Relaxed structures: I41/a CaMoO4(001) on 4H SiC(11-20)

2 cells of CaMoO4(001) on 1 of SiC(11-20), with [100] along [1-100]; the film is strained by +2.2% and −3.4% in the plane and +0.8% along its normal. The learned potential PET-MAD placed the film on the substrate, for up to three pairs of terminations. DFT then relaxed up to 6 Å on each side of the interface, with the rest of the substrate held and the rest of the film rigid, and the same atoms of each slab alone.

The strained slab of I41/a CaMoO4(001) alone (14 Ca, 14 Mo and 56 O atoms), relaxed in r2SCAN+rVV10:
84
Lattice="5.3243 0 0 0 10.0628 0 0 0 32" pbc="T T F"
O 1.598 1.681 6.524
O 4.571 3.392 6.524
O 1.598 6.713 6.524
O 4.571 8.424 6.524
Mo 0.423 2.537 7.499
Mo 0.423 7.568 7.499
Ca 3.085 0.021 7.552
Ca 3.085 5.052 7.552
O 4.861 1.27 8.422
O 1.309 3.803 8.421
O 4.861 6.302 8.422
O 1.309 8.834 8.421
O 2.249 1.305 9.362
O 3.922 3.767 9.362
O 2.249 6.337 9.362
O 3.922 8.799 9.362
Ca 0.423 0.02 10.298
Mo 3.085 2.536 10.332
Ca 0.423 5.052 10.298
Mo 3.085 7.567 10.332
O 4.352 1.741 11.289
O 1.817 3.33 11.288
O 4.352 6.772 11.289
O 1.817 8.361 11.288
O 1.798 0.794 12.193
O 4.371 4.276 12.191
O 1.798 5.825 12.193
O 4.371 9.307 12.191
Mo 3.085 0.018 13.149
Mo 3.085 5.05 13.149
Ca 0.422 2.534 13.169
Ca 0.422 7.566 13.169
O 3.889 1.244 14.145
O 2.285 3.819 14.141
O 3.889 6.275 14.145
O 2.285 8.851 14.141
O 1.228 1.244 15.04
O 4.946 3.821 15.043
O 1.228 6.276 15.04
O 4.946 8.852 15.043
Mo 0.422 0.02 16.036
Ca 3.085 2.534 16.015
Mo 0.422 5.051 16.036
Ca 3.085 7.566 16.015
O 4.459 0.794 16.992
O 1.706 4.274 16.994
O 4.459 5.826 16.992
O 1.706 9.305 16.994
O 1.709 1.76 17.89
O 4.46 3.309 17.892
O 1.709 6.792 17.89
O 4.46 8.341 17.892
Mo 0.423 2.534 18.848
Mo 0.423 7.566 18.848
Ca 3.084 0.019 18.868
Ca 3.084 5.05 18.868
O 4.947 1.303 19.839
O 1.227 3.76 19.843
O 4.947 6.335 19.839
O 1.227 8.791 19.843
O 2.284 1.313 20.767
O 3.889 3.755 20.768
O 2.284 6.345 20.767
O 3.889 8.787 20.768
Ca 0.421 0.017 21.727
Ca 0.421 5.048 21.727
Mo 3.084 2.535 21.764
Mo 3.084 7.566 21.764
O 4.356 1.679 22.68
O 1.812 3.388 22.684
O 4.356 6.711 22.68
O 1.812 8.419 22.684
O 1.793 0.91 23.612
O 4.374 4.153 23.618
O 1.793 5.942 23.612
O 4.374 9.185 23.618
Mo 3.08 0.015 24.51
Ca 0.419 2.53 24.481
Mo 3.08 5.046 24.51
Ca 0.419 7.561 24.481
O 3.972 1.153 25.495
O 2.183 3.912 25.496
O 3.972 6.185 25.495
O 2.183 8.943 25.496
